Relaxed structures from a DFT study of these cases:
- bis(tert-butylimido)bis(dimethylamido)molybdenum adsorbed on a full inhibitor layer of butylphosphonic acid (bound by BuPO3H2 → PC4H10O3* + ½ H2; 5.4 per nm²) on bare W(110)
- the reaction [C4H10O3P]H* + Mo(NtBu)2(NMe2)2 → [C4H10O3P]Mo(NtBu)2(NMe2)* + HNMe2 (Mo(NtBu)2(NMe2)2 = bis(tert-butylimido)bis(dimethylamido)molybdenum) at a full inhibitor layer of butylphosphonic acid (bound by BuPO3H2 → PC4H10O3* + ½ H2; 5.4 per nm²) on bare W(110)
- the reaction Mo(NtBu)2(NMe2)2 → Mo(NtBu)(NMe2)2* + NtBu* (Mo(NtBu)2(NMe2)2 = bis(tert-butylimido)bis(dimethylamido)molybdenum) at a full inhibitor layer of butylphosphonic acid (bound by BuPO3H2 → PC4H10O3* + ½ H2; 5.4 per nm²) on bare W(110)
- the reaction Mo(NtBu)2(NMe2)2 → Mo(NtBu)2(NMe2)* + NMe2* (Mo(NtBu)2(NMe2)2 = bis(tert-butylimido)bis(dimethylamido)molybdenum) at a full inhibitor layer of butylphosphonic acid (bound by BuPO3H2 → PC4H10O3* + ½ H2; 5.4 per nm²) on bare W(110)
- bis(tert-butylimido)bis(dimethylamido)molybdenum adsorbed on a full inhibitor layer of butylphosphonic acid (bound by BuPO3H2 → PC4H10O3* + ½ H2; 5.4 per nm²), less one molecule per cell, on bare W(110)
- the reaction [C4H10O3P]H* + Mo(NtBu)2(NMe2)2 → [C4H10O3P]Mo(NtBu)2(NMe2)* + HNMe2 (Mo(NtBu)2(NMe2)2 = bis(tert-butylimido)bis(dimethylamido)molybdenum) at a full inhibitor layer of butylphosphonic acid (bound by BuPO3H2 → PC4H10O3* + ½ H2; 5.4 per nm²), less one molecule per cell, on bare W(110)
- the reaction Mo(NtBu)2(NMe2)2 → Mo(NtBu)2(NMe2)* + NMe2* (Mo(NtBu)2(NMe2)2 = bis(tert-butylimido)bis(dimethylamido)molybdenum) at a full inhibitor layer of butylphosphonic acid (bound by BuPO3H2 → PC4H10O3* + ½ H2; 5.4 per nm²), less one molecule per cell, on bare W(110)
- the reaction Mo(NtBu)2(NMe2)2 → Mo(NtBu)(NMe2)2* + NtBu* (Mo(NtBu)2(NMe2)2 = bis(tert-butylimido)bis(dimethylamido)molybdenum) at a full inhibitor layer of butylphosphonic acid (bound by BuPO3H2 → PC4H10O3* + ½ H2; 5.4 per nm²), less one molecule per cell, on bare W(110)

They can include metastable forms and reference structures, such as a clean host or a free molecule. Learned potentials proposed many of the starting structures, and made any amorphous part.

A slab (C44H110MoN4O24P8W84), relaxed in r2SCAN+rVV10 with the first 42 atoms held:
275
Lattice="12.9382 0 0 -5.9863 11.47 0 0 0 35" pbc="T T F"
W 3.862 0.273 6
W 11.586 0.819 6
W 6.373 1.365 6
W 1.159 1.912 6
W 8.883 2.458 6
W 3.669 3.004 6
W -1.545 3.55 6
W 6.179 4.096 6
W 0.965 4.643 6
W 8.69 5.189 6
W 3.476 5.735 6
W -1.738 6.281 6
W 5.986 6.827 6
W 0.772 7.374 6
W 8.497 7.92 6
W 3.283 8.466 6
W -1.931 9.012 6
W 5.793 9.558 6
W 0.579 10.104 6
W -4.635 10.651 6
W 3.09 11.197 6
W 0 0 8.235
W 7.724 0.546 8.235
W 2.51 1.092 8.235
W 10.235 1.639 8.235
W 5.021 2.185 8.235
W -0.193 2.731 8.235
W 7.531 3.277 8.235
W 2.317 3.823 8.235
W 10.042 4.37 8.235
W 4.828 4.916 8.235
W -0.386 5.462 8.235
W 7.338 6.008 8.235
W 2.124 6.554 8.235
W -3.09 7.101 8.235
W 4.635 7.647 8.235
W -0.579 8.193 8.235
W 7.145 8.739 8.235
W 1.931 9.285 8.235
W -3.283 9.832 8.235
W 4.441 10.378 8.235
W -0.772 10.924 8.235
W 8.485 7.908 10.449
W -1.93 9.017 10.445
W 3.86 0.28 10.467
W 11.593 0.834 10.475
W 6.379 1.369 10.48
W 1.152 1.905 10.475
W 8.903 2.472 10.471
W 3.67 3.008 10.475
W -1.551 3.524 10.462
W 6.185 4.105 10.474
W 0.966 4.64 10.47
W 8.691 5.18 10.481
W 3.48 5.742 10.47
W -1.728 6.273 10.454
W 5.978 6.822 10.474
W 0.785 7.397 10.465
W 3.277 8.459 10.466
W 5.78 9.557 10.478
W 0.573 10.1 10.459
W -4.646 10.653 10.459
W 3.09 11.201 10.482
W -0.395 5.443 12.549
W 7.704 0.55 12.602
W 2.339 3.831 12.626
W -3.055 7.133 12.615
W -3.308 9.817 12.576
W 4.435 10.364 12.603
W 2.528 1.059 12.674
W 10.244 1.642 12.726
W 5.016 2.199 12.671
W -0.183 2.71 12.701
W 7.552 3.275 12.683
W 10.055 4.37 12.706
W 4.852 4.929 12.699
W 7.385 5.993 12.698
W 2.08 6.578 12.656
W 4.605 7.634 12.691
W -0.574 8.189 12.671
W 7.119 8.713 12.661
W 1.939 9.331 12.698
W -0.796 10.926 12.65
W -5.982 11.468 12.68
O 10.063 1.376 14.837
O 7.476 3.18 14.777
O 9.943 4.72 14.834
O 5.034 5.022 14.796
O 7.687 5.98 14.785
O -3.058 7.247 14.761
O -0.434 8.124 14.798
O 7.114 8.751 14.772
O 1.868 9.271 14.833
O -1.039 10.913 14.826
O 6.94 11.307 14.84
O 2.701 0.819 14.858
O 5.03 2.312 14.864
O 0.046 2.654 14.858
O 2.413 3.653 14.91
O 1.691 6.74 14.863
O 4.535 7.492 14.878
O -3.31 9.793 14.86
H -3.061 8.828 15.05
H 3.149 3.023 15.096
H 6.239 0.177 15.291
P 9.142 5.988 15.254
P 1.01 8.105 15.296
H 4.622 8.989 15.336
P -2.479 11.088 15.31
H 0.921 5.654 15.393
O 6.982 0.828 15.474
P 6.434 2.322 15.459
O 4.95 9.931 15.485
P 6.538 9.971 15.459
P 1.005 3.459 15.673
P 4.724 6.203 15.69
H 12.314 0.943 15.916
H 10.079 3.744 15.893
H 2.654 6.175 15.92
O 0.493 4.888 15.951
P 10.315 1.614 16.291
O 3.415 5.907 16.518
O 11.769 1.184 16.719
O 10.126 3.1 16.705
H 6.704 5.681 16.822
H 6.413 7.381 16.828
C 9.216 6.026 17.049
C 5.929 6.419 17.007
H -1.573 9.086 16.972
H 8.268 0.735 17.097
H 1.407 1.66 17.135
H 5.99 3.909 17.102
H -1.787 6.95 17.13
C 0.972 8.027 17.097
C -2.399 11.058 17.101
C 6.432 2.914 17.162
H 7.792 9.076 17.241
C 7.138 9.95 17.172
H 4.438 0.228 17.337
C 1.438 2.745 17.257
H -1.736 5.214 17.297
H 0.735 6.986 17.341
H -5.155 10.827 17.259
H 3.623 11.108 17.29
C 9.304 0.679 17.424
H 2.485 3.031 17.419
H 7.494 3.055 17.401
H 8.702 5.14 17.429
H 8.643 6.9 17.375
H 3.115 8.072 17.367
H 0.121 8.618 17.427
H 2.708 0.073 17.524
C -2.297 6.103 17.594
H 2.305 9.583 17.709
C -2.161 9.666 17.687
C 2.225 8.501 17.829
H -3.113 9.135 17.788
H 4.667 2.083 18.08
H 6.104 1.078 18.249
H 5.48 10.823 18.208
C 5.748 2.114 18.26
H -0.421 2.816 18.341
H 5.499 9.073 18.291
C 6.137 9.963 18.321
C 5.403 6.313 18.435
C 0.598 3.192 18.452
H 0.538 4.284 18.474
H 4.82 5.394 18.554
H 4.703 7.125 18.646
C 9.447 1.129 18.88
H -0.546 10.318 18.949
H 9.073 2.152 18.985
H 2.608 6.039 18.966
C -1.459 9.715 19.043
C -2.271 6.238 19.114
H 10.504 1.169 19.172
H 7.163 5.447 19.3
H 7.187 7.19 19.253
C 2.21 8.146 19.319
H -1.131 8.71 19.319
H 0.949 6.376 19.449
H -1.244 6.456 19.426
H -2.87 7.108 19.417
H 7.662 0.087 19.463
C 6.537 6.332 19.451
C 5.997 2.714 19.64
H -2.145 4.133 19.609
H 9.148 4.756 19.605
C 1.989 6.663 19.612
H -5.382 10.887 19.639
H 1.382 1.608 19.682
H 5.614 3.739 19.654
C 6.842 10.055 19.671
H 3.149 10.665 19.744
C 8.694 0.192 19.819
C 1.21 2.689 19.756
H 7.078 2.794 19.803
H 3.167 8.458 19.754
H 1.443 8.741 19.829
H 7.443 9.155 19.842
H 2.198 3.149 19.886
C 10.181 5.003 19.861
H -2.711 11.273 19.908
C -2.341 10.273 20.15
H -3.209 9.628 20.309
H 4.273 1.878 20.654
H 2.226 6.427 20.653
H 5.378 11.235 20.723
H 5.727 0.89 20.784
C 5.359 1.919 20.768
H 5.095 9.502 20.838
C 5.874 10.269 20.822
H -0.631 2.48 20.877
H 10.222 5.159 20.942
C 6.047 6.381 20.889
C 0.335 2.983 20.966
H 0.137 4.055 21.056
H 5.425 5.513 21.129
H 5.442 7.275 21.063
H -1.801 10.344 21.097
C 8.691 0.644 21.271
H 8.227 1.627 21.38
H -0.56 6.368 21.597
H 6.881 6.396 21.594
H 9.706 0.72 21.667
H 5.576 2.364 21.742
H 0.294 7.921 21.676
H 6.378 10.248 21.789
H 0.803 2.649 21.894
H -1.468 7.853 21.904
H 2.154 11.414 21.904
H 7.936 3.974 22.026
H 10.272 3.157 22.076
C -0.527 7.336 22.1
H 8.351 8.396 22.178
H -4.568 10.039 22.854
C -4.241 9.008 23.015
H -3.151 8.989 23.025
C 7.998 4.045 23.124
C 10.29 3.321 23.162
H -1.633 3.604 23.445
H 0.884 5.353 23.369
H 7.665 3.078 23.531
N 9.347 4.35 23.547
H 7.307 4.817 23.458
H 1.822 6.857 23.453
H 6.271 7.789 23.495
H 10.05 2.362 23.643
C -0.327 7.136 23.605
C 0.953 6.329 23.854
H 0.634 9.052 23.95
N -1.446 6.394 24.12
H -1.131 9.084 24.117
H 6.214 9.421 24.184
C 6.624 8.416 24.315
C -0.234 8.494 24.31
C 8.156 8.46 24.338
N 8.652 7.121 24.537
Mo -3.04 5.885 24.647
H 1.105 6.175 24.924
H 6.244 8.006 25.252
H -0.14 8.356 25.389
H -4.68 10.356 25.392
C -4.304 9.336 25.502
H -3.213 9.362 25.53
H -0.87 4.819 26.402
N 10.058 5.396 26.547
H -4.661 8.933 26.451
C -1.66 4.9 27.148
H 8.108 5.97 27.052
C 8.993 5.541 27.517
H -1.813 3.908 27.595
H -1.314 5.571 27.949
H 8.717 4.57 27.953
H 9.305 6.196 28.344

A slab (C44H110MoN4O24P8W84), relaxed in r2SCAN+rVV10 with the first 42 atoms held:
275
Lattice="12.9382 0 0 -5.9863 11.47 0 0 0 35" pbc="T T F"
W 3.862 0.273 6
W 11.586 0.819 6
W 6.373 1.365 6
W 1.159 1.912 6
W 8.883 2.458 6
W 3.669 3.004 6
W -1.545 3.55 6
W 6.179 4.096 6
W 0.965 4.643 6
W 8.69 5.189 6
W 3.476 5.735 6
W -1.738 6.281 6
W 5.986 6.827 6
W 0.772 7.374 6
W 8.497 7.92 6
W 3.283 8.466 6
W -1.931 9.012 6
W 5.793 9.558 6
W 0.579 10.104 6
W -4.635 10.651 6
W 3.09 11.197 6
W 0 0 8.235
W 7.724 0.546 8.235
W 2.51 1.092 8.235
W 10.235 1.639 8.235
W 5.021 2.185 8.235
W -0.193 2.731 8.235
W 7.531 3.277 8.235
W 2.317 3.823 8.235
W 10.042 4.37 8.235
W 4.828 4.916 8.235
W -0.386 5.462 8.235
W 7.338 6.008 8.235
W 2.124 6.554 8.235
W -3.09 7.101 8.235
W 4.635 7.647 8.235
W -0.579 8.193 8.235
W 7.145 8.739 8.235
W 1.931 9.285 8.235
W -3.283 9.832 8.235
W 4.441 10.378 8.235
W -0.772 10.924 8.235
W -1.725 6.275 10.45
W 8.489 7.915 10.448
W -1.926 9.023 10.444
W 3.857 0.275 10.47
W 11.591 0.832 10.475
W 6.378 1.366 10.481
W 1.149 1.906 10.473
W 8.9 2.467 10.471
W 3.666 3.008 10.475
W -1.555 3.525 10.463
W 6.181 4.102 10.471
W 0.965 4.641 10.473
W 8.688 5.176 10.472
W 3.48 5.74 10.471
W 5.979 6.821 10.475
W 0.787 7.397 10.464
W 3.28 8.459 10.468
W 5.783 9.557 10.48
W 0.576 10.1 10.459
W -4.643 10.654 10.463
W 3.091 11.199 10.483
W -0.397 5.447 12.548
W 7.699 0.547 12.615
W 2.329 3.834 12.631
W -3.056 7.125 12.566
W -3.306 9.812 12.629
W 4.442 10.36 12.61
W 0.007 0.002 12.678
W 2.525 1.064 12.676
W 10.239 1.639 12.724
W 5.023 2.202 12.669
W -0.197 2.712 12.699
W 7.56 3.281 12.672
W 10.052 4.374 12.69
W 4.848 4.923 12.706
W 7.38 5.991 12.678
W 2.082 6.577 12.659
W 4.607 7.629 12.691
W -0.571 8.194 12.668
W 7.13 8.713 12.658
W 1.942 9.331 12.698
W -0.802 10.925 12.661
O 2.728 0.891 14.828
O 10.063 1.39 14.841
O 5.084 2.306 14.827
O 7.523 3.184 14.766
O 5.047 5.018 14.8
O 7.667 6.007 14.813
O -3.032 7.231 14.813
O -0.44 8.126 14.79
O 7.126 8.744 14.773
O 1.864 9.273 14.833
O -3.29 9.816 14.802
O -1.047 10.96 14.8
O 6.953 11.309 14.835
O -0.032 2.66 14.87
O 2.364 3.586 14.936
O 9.956 4.76 14.861
O 1.685 6.745 14.858
O 4.544 7.485 14.888
H 2.917 2.768 15.03
H -3.27 8.182 15.039
H 6.26 0.168 15.242
P 9.092 5.945 15.308
P 1.002 8.11 15.293
H 4.625 8.991 15.32
P -2.524 11.075 15.256
O 7.038 0.802 15.369
P 6.483 2.298 15.417
H 0.909 5.666 15.371
O 4.953 9.938 15.436
P 6.544 9.971 15.445
P 0.937 3.463 15.676
P 4.714 6.19 15.696
H 12.316 0.918 15.921
H 10.131 3.729 15.932
O 0.46 4.908 15.926
H 2.639 6.17 15.9
P 10.324 1.598 16.296
O 3.393 5.892 16.502
O 11.761 1.128 16.728
O 10.175 3.09 16.728
H 6.673 5.662 16.875
H 6.372 7.364 16.896
H -1.58 9.125 16.93
C 5.891 6.395 17.047
H 8.25 0.795 17.123
C 6.48 2.861 17.128
H 6.055 3.863 17.062
C 9.174 6.016 17.097
C 0.952 8.027 17.092
C -2.449 11.074 17.054
H 1.379 1.691 17.167
H -1.84 6.972 17.187
H 7.818 9.125 17.235
C 7.11 9.956 17.166
H 4.362 0.274 17.296
C 1.359 2.777 17.278
H 0.713 6.985 17.33
H -5.24 10.869 17.282
H 3.554 11.105 17.262
C 9.289 0.686 17.427
H 7.54 2.987 17.38
H 2.393 3.109 17.441
H -1.766 5.235 17.356
H 8.582 6.879 17.419
H 3.093 8.066 17.372
H 0.1 8.619 17.416
H 2.638 0.061 17.467
H 8.672 5.123 17.479
C -2.341 6.116 17.646
C -2.178 9.692 17.647
H -3.118 9.141 17.749
H 2.284 9.577 17.718
C 2.202 8.495 17.832
H 4.688 2.101 18.051
H 6.076 1.03 18.207
C 5.769 2.082 18.224
H 5.338 10.654 18.155
H 5.568 8.925 18.29
C 6.094 9.885 18.298
H -0.492 2.753 18.379
C 0.502 3.195 18.47
H 0.372 4.282 18.47
H 4.783 5.308 18.545
C 5.318 6.26 18.454
H 4.563 7.029 18.632
C 9.487 1.102 18.887
H -0.564 10.35 18.909
H 9.207 2.154 19.006
H 2.543 6.021 18.954
C -1.48 9.752 19.005
H 10.548 1.045 19.163
C -2.333 6.258 19.165
C 2.176 8.133 19.32
H -1.155 8.748 19.293
H 7.14 5.57 19.365
H 0.889 6.381 19.433
H 6.921 7.301 19.441
H 7.626 0.219 19.502
C 6.388 6.348 19.533
H -1.311 6.488 19.485
H -2.941 7.125 19.458
C 6.063 2.676 19.597
H 5.75 3.723 19.594
C 1.932 6.652 19.603
C 6.774 10.097 19.645
H -5.669 11.076 19.636
H 1.423 1.696 19.711
H 10.747 4.157 19.669
H 9.096 4.762 19.653
C 8.669 0.235 19.838
H 7.147 2.689 19.754
C 1.16 2.76 19.776
H 3.132 8.435 19.763
H 1.411 8.735 19.827
H 7.574 9.359 19.774
H 3.031 10.672 19.764
H 2.107 3.301 19.895
C 10.125 5.021 19.913
H -2.725 11.321 19.856
C -2.359 10.323 20.108
H -3.229 9.683 20.273
H 4.294 1.962 20.627
H 2.162 6.404 20.642
C 5.381 1.944 20.741
H 5.02 10.771 20.707
H 5.69 0.897 20.781
C 5.805 10.022 20.812
H -0.648 2.403 20.913
C 5.816 6.21 20.937
H 5.322 9.044 20.86
C 0.271 2.989 20.989
H 10.158 5.181 20.994
H -0.02 4.04 21.071
H 5.379 5.219 21.094
H 5.022 6.941 21.113
H -1.82 10.399 21.055
C 8.733 0.704 21.284
H 8.327 1.712 21.39
H 9.763 0.733 21.649
H -0.586 6.328 21.628
H 0.219 7.906 21.578
H 5.623 2.399 21.705
H 6.586 6.356 21.696
H 6.303 10.192 21.767
H 8.166 0.046 21.946
H 0.773 2.707 21.918
H -1.529 7.802 21.875
H 8.016 4.051 22.085
C -0.566 7.326 22.068
H 10.315 3.176 22.199
H 8.318 8.385 22.175
H -4.646 10.045 22.807
C -4.282 9.03 22.99
H -3.192 9.048 22.981
C 8.055 4.129 23.183
C 10.333 3.369 23.281
H 0.955 5.471 23.409
H 1.843 7.007 23.361
H 7.371 4.916 23.496
H 6.281 7.746 23.54
H 7.695 3.172 23.591
H -1.588 3.648 23.559
N 9.399 4.416 23.635
C -0.309 7.226 23.573
H 10.082 2.424 23.786
C 1.007 6.479 23.826
H 0.59 9.193 23.766
H -1.169 9.169 24.001
N -1.384 6.475 24.164
C -0.242 8.626 24.192
H 6.178 9.387 24.196
C 6.626 8.401 24.341
C 8.156 8.499 24.337
N 8.703 7.187 24.567
Mo -2.975 5.969 24.706
H 1.2 6.4 24.898
H 6.278 7.997 25.293
H -0.102 8.557 25.272
H -4.732 10.426 25.339
C -4.319 9.424 25.469
H -3.229 9.489 25.478
H -4.646 9.031 26.433
H -0.72 5.227 26.582
N -2.794 5.5 26.609
H 8.105 5.788 27.001
C -1.56 5.133 27.268
C 9.01 5.455 27.508
H -1.594 4.095 27.633
H 8.838 4.435 27.882
H -1.373 5.777 28.14
H 9.175 6.103 28.382

A slab (C32H80O24P8W84), relaxed in r2SCAN+rVV10 with the first 42 atoms held:
228
Lattice="12.9382 0 0 -5.9863 11.47 0 0 0 30" pbc="T T F"
W 3.862 0.273 6
W 11.586 0.819 6
W 6.373 1.365 6
W 1.159 1.912 6
W 8.883 2.458 6
W 3.669 3.004 6
W -1.545 3.55 6
W 6.179 4.096 6
W 0.965 4.643 6
W 8.69 5.189 6
W 3.476 5.735 6
W -1.738 6.281 6
W 5.986 6.827 6
W 0.772 7.374 6
W 8.497 7.92 6
W 3.283 8.466 6
W -1.931 9.012 6
W 5.793 9.558 6
W 0.579 10.104 6
W -4.635 10.651 6
W 3.09 11.197 6
W 0 0 8.235
W 7.724 0.546 8.235
W 2.51 1.092 8.235
W 10.235 1.639 8.235
W 5.021 2.185 8.235
W -0.193 2.731 8.235
W 7.531 3.277 8.235
W 2.317 3.823 8.235
W 10.042 4.37 8.235
W 4.828 4.916 8.235
W -0.386 5.462 8.235
W 7.338 6.008 8.235
W 2.124 6.554 8.235
W -3.09 7.101 8.235
W 4.635 7.647 8.235
W -0.579 8.193 8.235
W 7.145 8.739 8.235
W 1.931 9.285 8.235
W -3.283 9.832 8.235
W 4.441 10.378 8.235
W -0.772 10.924 8.235
W 8.485 7.907 10.45
W -1.929 9.016 10.444
W 3.86 0.28 10.467
W 11.593 0.834 10.475
W 6.379 1.369 10.48
W 1.152 1.905 10.475
W 8.904 2.472 10.472
W 3.669 3.008 10.475
W -1.551 3.525 10.462
W 6.185 4.106 10.474
W 0.966 4.64 10.471
W 8.692 5.18 10.48
W 3.48 5.742 10.47
W -1.728 6.273 10.455
W 5.978 6.822 10.474
W 0.785 7.396 10.465
W 3.277 8.46 10.466
W 5.78 9.556 10.479
W 0.573 10.1 10.46
W -4.647 10.653 10.458
W 3.09 11.2 10.481
W -0.395 5.445 12.548
W 7.702 0.551 12.603
W 2.338 3.829 12.626
W -3.057 7.131 12.615
W -3.306 9.818 12.575
W 4.437 10.362 12.603
W 0.005 0 12.677
W 2.527 1.058 12.676
W 10.243 1.641 12.722
W 5.017 2.198 12.668
W -0.185 2.71 12.701
W 7.555 3.278 12.679
W 10.056 4.372 12.707
W 4.853 4.931 12.701
W 7.384 5.992 12.702
W 2.08 6.579 12.657
W 4.605 7.631 12.692
W -0.574 8.189 12.67
W 7.119 8.712 12.659
W 1.939 9.33 12.697
W -0.797 10.925 12.651
O 10.053 1.356 14.828
O 7.487 3.186 14.772
O 9.945 4.725 14.836
O 5.029 5.018 14.799
O 7.687 5.982 14.79
O -3.056 7.249 14.768
O -0.438 8.13 14.794
O 7.109 8.751 14.768
O 1.867 9.276 14.829
O -3.31 9.789 14.848
O -1.037 10.911 14.829
O 6.936 11.306 14.836
O 2.705 0.816 14.867
O 5.045 2.301 14.857
O 0.04 2.659 14.855
O 2.412 3.648 14.911
O 1.684 6.746 14.87
O 4.538 7.489 14.882
H -3.071 8.82 15.043
H 3.131 2.999 15.09
H 6.266 0.167 15.27
P 9.142 5.991 15.26
P 1.004 8.115 15.296
H 4.611 8.986 15.325
P -2.479 11.078 15.311
O 7.015 0.82 15.422
P 6.453 2.311 15.442
H 0.921 5.662 15.398
O 4.937 9.934 15.456
P 6.525 9.971 15.45
P 1.001 3.46 15.672
P 4.717 6.198 15.695
H 12.307 0.943 15.908
H 10.065 3.739 15.874
H 2.644 6.186 15.917
O 0.492 4.89 15.951
P 10.305 1.603 16.281
O 3.402 5.909 16.516
O 11.762 1.184 16.709
O 10.106 3.089 16.686
H 6.689 5.662 16.836
H 6.398 7.363 16.867
H -1.629 9.027 16.945
C 5.913 6.398 17.025
H 8.269 0.71 17.126
H 1.368 1.65 17.122
H 5.993 3.866 17.106
C 9.207 6.013 17.058
C 0.958 8.062 17.096
C -2.408 11.016 17.104
C 6.445 2.874 17.152
H -1.802 6.942 17.238
H 7.747 9.047 17.229
C 7.113 9.936 17.165
C 1.421 2.732 17.252
H -1.742 5.199 17.289
H -5.158 10.797 17.256
H 3.645 11.105 17.327
H 4.449 0.151 17.356
C 9.311 0.674 17.437
H 2.472 2.997 17.425
H 7.503 3.019 17.402
H 8.678 5.125 17.414
H 8.634 6.884 17.391
H 0.695 7.032 17.358
H 3.098 8.056 17.395
H 0.119 8.682 17.404
H 2.712 0.053 17.532
C -2.316 6.062 17.633
H -3.178 9.096 17.742
C -2.213 9.606 17.663
H 2.326 9.6 17.676
C 2.215 8.526 17.831
H 4.68 1.995 18.014
H 6.133 1.017 18.208
C 5.753 2.046 18.224
H -0.467 2.915 18.27
H 5.438 9.108 18.271
C 6.123 9.961 18.324
H 5.514 10.861 18.253
C 0.576 3.191 18.439
C 5.367 6.268 18.445
H 0.613 4.281 18.516
H 4.757 5.363 18.531
H 4.687 7.095 18.668
C 9.484 1.179 18.871
H 9.101 2.201 18.94
C -1.525 9.61 19.028
H -0.612 10.216 18.963
H 10.549 1.245 19.129
H 2.562 6.098 19.083
C -2.32 6.091 19.162
H 7.087 5.328 19.309
H 7.16 7.07 19.323
C 2.172 8.223 19.331
H -1.198 8.595 19.27
H 10.703 3.95 19.442
H 9.074 4.601 19.539
C 6.482 6.224 19.479
H -1.3 6.281 19.513
H 0.884 6.472 19.463
H -2.926 6.938 19.512
H 7.732 0.164 19.592
H 1.109 1.474 19.617
C 5.95 2.633 19.617
H 5.522 3.639 19.637
H -5.319 10.755 19.635
C 1.084 2.565 19.733
C 1.918 6.756 19.671
C 6.862 9.963 19.658
H 7.023 2.756 19.805
C 10.117 4.799 19.795
H 3.129 8.531 19.767
H 1.41 8.846 19.813
H 7.418 9.027 19.773
C 8.778 0.296 19.892
H 2.123 2.88 19.896
H 3.237 10.768 19.869
H -2.8 11.126 19.93
C -2.412 10.128 20.15
H -3.268 9.467 20.299
H 4.243 1.695 20.567
H 5.742 0.782 20.731
C 5.322 1.791 20.716
H 2.1 6.561 20.73
H -0.788 2.567 20.825
H 5.496 11.171 20.815
C 0.236 2.933 20.941
H 10.187 4.834 20.885
C 5.959 6.235 20.908
H 5.139 9.447 20.877
C 5.951 10.18 20.855
H 0.183 4.017 21.066
H 5.291 5.389 21.089
H 5.391 7.147 21.108
H -1.868 10.19 21.094
C 8.844 0.864 21.303
H 8.354 1.839 21.359
H 9.88 1.004 21.623
H 6.772 6.18 21.635
H 5.483 2.234 21.701
H 6.497 10.1 21.797
H 0.641 2.507 21.86
H 8.36 0.205 22.026
